Relaxed structures from a DFT study of tmeda adsorbed on Si-terminated NiSi2(111)

They can include metastable forms and reference structures, such as a clean host or a free molecule. Learned potentials proposed many of the starting structures, and made any amorphous part.

A slab (C6H16N2Ni36Si72), relaxed in rev-vdW-DF2 with the first 54 atoms held:
132
Lattice="11.5344 0 0 -5.7672 9.9891 0 0 0 30" pbc="T T F"
Si 0 2.22 6
Si 3.845 2.22 6
Si 7.69 2.22 6
Si -1.922 5.55 6
Si 1.922 5.55 6
Si 5.767 5.55 6
Si -3.845 8.879 6
Si 0 8.879 6
Si 3.845 8.879 6
Ni 1.922 1.11 6.785
Ni 5.767 1.11 6.785
Ni 9.612 1.11 6.785
Ni 0 4.44 6.785
Ni 3.845 4.44 6.785
Ni 7.69 4.44 6.785
Ni -1.922 7.769 6.785
Ni 1.922 7.769 6.785
Ni 5.767 7.769 6.785
Si 0 0 7.57
Si 3.845 0 7.57
Si 7.69 0 7.57
Si -1.922 3.33 7.57
Si 1.922 3.33 7.57
Si 5.767 3.33 7.57
Si -3.845 6.659 7.57
Si 0 6.659 7.57
Si 3.845 6.659 7.57
Si 1.922 1.11 9.139
Si 5.767 1.11 9.139
Si 9.612 1.11 9.139
Si 0 4.44 9.139
Si 3.845 4.44 9.139
Si 7.69 4.44 9.139
Si -1.922 7.769 9.139
Si 1.922 7.769 9.139
Si 5.767 7.769 9.139
Ni 0 0 9.924
Ni 3.845 0 9.924
Ni 7.69 0 9.924
Ni -1.922 3.33 9.924
Ni 1.922 3.33 9.924
Ni 5.767 3.33 9.924
Ni -3.845 6.659 9.924
Ni 0 6.659 9.924
Ni 3.845 6.659 9.924
Si 0 2.22 10.709
Si 3.845 2.22 10.709
Si 7.69 2.22 10.709
Si -1.922 5.55 10.709
Si 1.922 5.55 10.709
Si 5.767 5.55 10.709
Si -3.845 8.879 10.709
Si 0 8.879 10.709
Si 3.845 8.879 10.709
Si -1.889 3.31 12.272
Si 1.956 3.312 12.274
Si 5.803 3.307 12.27
Si -3.812 6.637 12.274
Si 0.034 6.638 12.273
Si 3.879 6.64 12.276
Si -5.734 9.971 12.271
Si -1.889 9.966 12.275
Si 1.957 9.968 12.275
Ni 0.036 2.202 13.063
Ni 3.881 2.197 13.062
Ni 7.728 2.2 13.068
Ni -1.886 5.526 13.06
Ni 1.958 5.528 13.064
Ni 5.804 5.52 13.054
Ni -3.813 8.857 13.059
Ni 0.037 8.853 13.07
Ni 3.884 8.861 13.064
Si 1.959 1.083 13.839
Si 5.807 1.086 13.84
Si 9.652 1.087 13.847
Si 0.037 4.419 13.847
Si 3.884 4.419 13.847
Si 7.73 4.42 13.856
Si -1.889 7.742 13.85
Si 1.968 7.744 13.859
Si 5.805 7.737 13.858
Si 0.053 2.18 15.44
Si 3.906 2.197 15.435
Si 7.745 2.199 15.445
Si -1.85 5.513 15.443
Si 5.827 5.501 15.442
Si 0.06 8.831 15.449
Si -3.801 8.852 15.441
Si 3.91 8.863 15.449
Si 1.962 5.516 15.45
Ni 1.98 1.075 16.143
Ni 5.827 1.078 16.146
Ni 9.667 1.084 16.158
Ni 0.056 4.401 16.158
Ni 3.901 4.422 16.156
Ni 7.753 4.423 16.172
Ni -1.879 7.728 16.157
Ni 1.994 7.731 16.173
Ni 5.822 7.72 16.163
Si -1.862 9.961 16.847
Si -1.868 3.299 16.882
Si 1.978 3.286 16.858
Si 5.822 3.297 16.896
Si -3.795 6.631 16.924
Si 0.052 6.626 16.918
Si 3.907 6.633 16.917
Si -5.71 9.956 16.909
Si 1.976 9.957 16.874
H 5.581 5.305 18.7
H 1.946 5.812 19.048
H 6.082 8.003 18.968
H 3.216 4.555 19.128
N 3.932 6.544 19.052
N -3.836 6.736 19.195
H -1.898 7.577 19.219
H 4.19 8.66 19.177
H -3.227 8.761 19.164
H 7.508 4.629 19.413
H -2.369 5.252 19.446
H 2.526 8.072 19.358
C 2.921 5.549 19.485
C 5.285 6.048 19.464
C 6.336 7.145 19.609
C -2.902 7.806 19.598
C 3.572 7.866 19.618
C 8.136 5.452 19.775
H 5.171 5.497 20.415
H 2.851 5.551 20.587
H 6.382 7.499 20.657
H -2.882 7.89 20.7
H 3.688 7.856 20.716
H 8.107 5.5 20.88

A slab (C6H16N2Ni36Si72), relaxed in rev-vdW-DF2 with the first 54 atoms held:
132
Lattice="11.5344 0 0 -5.7672 9.9891 0 0 0 30" pbc="T T F"
Si 0 2.22 6
Si 3.845 2.22 6
Si 7.69 2.22 6
Si -1.922 5.55 6
Si 1.922 5.55 6
Si 5.767 5.55 6
Si -3.845 8.879 6
Si 0 8.879 6
Si 3.845 8.879 6
Ni 1.922 1.11 6.785
Ni 5.767 1.11 6.785
Ni 9.612 1.11 6.785
Ni 0 4.44 6.785
Ni 3.845 4.44 6.785
Ni 7.69 4.44 6.785
Ni -1.922 7.769 6.785
Ni 1.922 7.769 6.785
Ni 5.767 7.769 6.785
Si 0 0 7.57
Si 3.845 0 7.57
Si 7.69 0 7.57
Si -1.922 3.33 7.57
Si 1.922 3.33 7.57
Si 5.767 3.33 7.57
Si -3.845 6.659 7.57
Si 0 6.659 7.57
Si 3.845 6.659 7.57
Si 1.922 1.11 9.139
Si 5.767 1.11 9.139
Si 9.612 1.11 9.139
Si 0 4.44 9.139
Si 3.845 4.44 9.139
Si 7.69 4.44 9.139
Si -1.922 7.769 9.139
Si 1.922 7.769 9.139
Si 5.767 7.769 9.139
Ni 0 0 9.924
Ni 3.845 0 9.924
Ni 7.69 0 9.924
Ni -1.922 3.33 9.924
Ni 1.922 3.33 9.924
Ni 5.767 3.33 9.924
Ni -3.845 6.659 9.924
Ni 0 6.659 9.924
Ni 3.845 6.659 9.924
Si 0 2.22 10.709
Si 3.845 2.22 10.709
Si 7.69 2.22 10.709
Si -1.922 5.55 10.709
Si 1.922 5.55 10.709
Si 5.767 5.55 10.709
Si -3.845 8.879 10.709
Si 0 8.879 10.709
Si 3.845 8.879 10.709
Si -1.888 3.311 12.271
Si 1.956 3.31 12.272
Si 5.802 3.312 12.272
Si -3.811 6.64 12.275
Si 0.034 6.638 12.271
Si 3.88 6.639 12.272
Si -5.732 9.97 12.272
Si -1.889 9.969 12.271
Si 1.956 9.97 12.273
Ni 0.037 2.199 13.063
Ni 3.882 2.199 13.061
Ni 7.727 2.201 13.065
Ni -1.884 5.527 13.064
Ni 1.959 5.528 13.062
Ni 5.803 5.528 13.065
Ni -3.808 8.86 13.064
Ni 0.035 8.857 13.064
Ni 3.884 8.857 13.064
Si 1.962 1.088 13.848
Si 5.806 1.087 13.842
Si 9.652 1.088 13.844
Si 0.04 4.417 13.847
Si 3.884 4.417 13.848
Si 1.962 7.746 13.842
Si 7.73 4.422 13.854
Si -1.887 7.744 13.855
Si 5.811 7.745 13.856
Si 0.053 2.187 15.44
Si 3.903 2.185 15.439
Si 7.747 2.2 15.439
Si 1.981 5.52 15.438
Si 0.046 8.841 15.438
Si 3.913 8.842 15.44
Si -1.853 5.509 15.451
Si 5.812 5.512 15.454
Si -3.787 8.863 15.452
Ni 5.826 1.073 16.148
Ni 1.981 7.741 16.149
Ni 1.98 1.085 16.158
Ni 9.665 1.077 16.151
Ni 0.064 4.403 16.157
Ni 3.896 4.405 16.157
Ni 7.747 4.423 16.161
Ni -1.877 7.729 16.163
Ni 5.839 7.731 16.165
Si -1.871 3.296 16.889
Si 1.979 3.299 16.873
Si 5.822 3.289 16.874
Si -3.783 6.631 16.941
Si 0.063 6.63 16.874
Si 3.899 6.633 16.888
Si -5.715 9.96 16.881
Si -1.863 9.954 16.889
Si 1.978 9.957 16.856
H 5.731 6.036 18.849
N -3.795 6.612 19.029
H -3.24 8.649 19.049
H 6.871 4.706 19.091
H -2.299 5.109 19.055
H -1.695 6.789 19.171
H 6.542 8.345 19.257
C 6.609 5.716 19.436
C -2.48 6.097 19.503
C -3.987 7.996 19.524
H 7.832 3.58 20.636
H -2.5 6.018 20.598
H -3.849 8.025 20.616
H 5.245 5.128 20.942
C 6.194 5.718 20.902
H 5.928 6.739 21.218
C 7.431 3.772 21.641
H 6.51 3.16 21.765
N 7.179 5.194 21.844
H 8.178 3.426 22.37
C 6.759 5.45 23.215
H 6.625 6.531 23.369
H 5.801 4.942 23.47
H 7.53 5.093 23.911
